Relaxed structures: GaP0.25Sb0.75/In0.875Al0.125As0.5P0.5 on InP(110)

Each layer is strained to the substrate's lattice, and an alloy is one quasirandom cell.

Bulk In0.875Al0.125As0.5P0.5, strained in its (110) plane (2 Al, 8 As, 14 In and 8 P atoms), relaxed in r2SCAN+rVV10:
32
Lattice="8.3226 0 0 0 11.77 0 0 0 8.4278" pbc="T T T"
In 4.219 0.039 1.026
As 2.104 4.403 1.033
In 8.295 5.911 1.017
As 2.094 10.296 1.048
P 6.222 10.27 1.042
As 6.215 4.306 1.139
In 4.187 5.954 1.064
In 8.258 11.756 1.08
As 8.209 1.533 3.182
In 2.105 2.916 3.176
Al 6.214 2.96 3.229
P 4.179 7.371 3.173
As 8.308 7.404 3.181
In 2.147 8.869 3.231
In 6.178 8.913 3.185
As 4.273 1.433 3.282
P 6.224 4.34 5.174
In 4.228 5.912 5.249
As 2.092 4.436 5.281
In 8.25 5.872 5.294
P 2.198 10.388 5.277
P 6.128 10.364 5.285
Al 4.181 11.745 5.304
In 8.311 11.709 5.252
P 4.182 1.347 7.256
In 6.176 2.924 7.306
P 8.296 7.379 7.345
In 2.1 8.814 7.307
As 8.312 1.446 7.365
In 2.156 2.872 7.351
P 4.188 7.347 7.356
In 6.222 8.861 7.353

A superlattice of the two layers (4 Al, 16 As, 32 Ga, 28 In, 24 P and 24 Sb atoms), relaxed in r2SCAN:
128
Lattice="8.3226 0 0 0 11.77 0 0 0 33.7446" pbc="T T T"
Ga 4.02 0.001 0.893
Ga 0.145 5.908 0.899
Sb 6.255 4.458 1.048
Ga 4.002 5.865 0.987
P 2.055 4.468 1.058
P 2.067 10.424 1.135
Sb 6.262 10.426 1.073
Ga 0.145 0.089 1.167
Sb 4.117 1.534 3.013
Ga 1.966 3.053 3.004
Sb 0.083 7.48 3.029
P 0.107 1.523 3.095
Ga 6.419 2.842 3.119
Sb 4.076 7.479 3.066
Ga 6.237 8.881 3.133
Ga 2.084 9.171 3.187
Ga 0.168 0.142 5.088
Ga 3.994 0.034 5.166
Sb 2.062 4.457 5.232
Sb 6.277 4.457 5.208
Ga 0.032 6.032 5.185
Ga 4.145 5.982 5.182
P 2.055 10.448 5.231
Sb 6.264 10.432 5.228
Sb 4.089 1.526 7.331
Sb 0.07 7.487 7.34
Sb 4.094 7.481 7.345
Ga 2.058 9.184 7.344
Sb 0.073 1.526 7.351
Ga 6.248 2.977 7.362
Ga 6.258 8.94 7.394
Ga 2.074 3.16 7.505
Ga 0.162 5.908 9.434
Ga 4.011 11.765 9.44
P 2.054 4.477 9.479
Sb 6.265 4.469 9.502
Ga 3.994 5.872 9.46
P 2.055 10.437 9.463
Sb 6.262 10.434 9.516
Ga 0.147 0.105 9.562
Ga 1.965 3.06 11.427
P 0.108 1.535 11.489
Sb 4.112 1.546 11.525
Sb 0.085 7.482 11.528
Sb 4.074 7.479 11.523
Ga 2.08 9.171 11.535
Ga 6.417 2.844 11.581
Ga 6.24 8.874 11.581
Ga 0.158 0.151 13.458
Ga 4.005 0.025 13.645
Ga 4.153 5.967 13.629
P 2.051 10.451 13.595
Sb 2.048 4.462 13.669
Sb 6.278 4.46 13.686
Ga 0.011 6.043 13.685
Sb 6.272 10.446 13.672
Ga 2.07 9.096 15.644
Sb 0.016 1.516 15.71
Sb 4.155 7.508 15.741
Sb 4.149 1.519 15.798
Sb 0.009 7.506 15.823
Ga 6.247 3.045 15.898
Ga 2.079 3.057 15.883
Ga 6.25 9.039 15.904
As 2.096 4.324 17.947
As 2.098 10.224 17.859
P 6.223 10.197 17.949
In 4.18 5.877 18.026
In 8.264 11.681 17.975
As 6.218 4.221 18.067
In 8.298 5.82 18.061
In 4.217 11.724 18.079
As 8.204 1.43 20.105
In 2.104 2.801 20.076
P 4.18 7.283 20.131
In 2.147 8.781 20.074
In 6.178 8.825 20.096
Al 6.219 2.87 20.164
As 8.308 7.332 20.183
As 4.28 1.351 20.298
P 6.224 4.253 22.106
As 2.088 4.33 22.189
In 4.217 5.819 22.206
P 2.198 10.281 22.166
P 6.125 10.266 22.211
In 8.312 11.611 22.188
In 8.256 5.777 22.271
Al 4.175 11.641 22.279
P 4.174 1.247 24.217
In 6.175 2.817 24.227
In 2.098 8.725 24.227
As 8.313 1.339 24.312
In 2.151 2.779 24.275
P 4.181 7.249 24.312
P 8.299 7.282 24.312
In 6.222 8.758 24.277
As 2.099 4.29 26.406
In 4.179 5.848 26.446
In 8.293 5.806 26.401
As 2.089 10.189 26.422
P 6.22 10.175 26.387
In 4.212 11.705 26.407
As 6.211 4.201 26.485
In 8.257 11.659 26.471
In 2.101 2.782 28.541
In 6.174 8.832 28.531
As 8.194 1.412 28.601
Al 6.21 2.863 28.573
P 4.183 7.276 28.551
As 8.293 7.306 28.556
In 2.138 8.757 28.613
As 4.28 1.322 28.659
P 6.213 4.236 30.51
As 2.095 4.329 30.626
In 4.209 5.826 30.634
In 8.26 5.759 30.653
P 6.115 10.239 30.658
P 2.191 10.276 30.671
Al 4.16 11.635 30.679
In 8.307 11.599 30.7
P 4.101 1.245 32.625
In 6.164 2.753 32.597
P 0.044 7.261 32.713
In 6.23 8.664 32.687
As 0.036 1.35 32.831
In 2.138 2.88 32.77
P 4.115 7.222 32.784
In 2.09 8.822 32.793
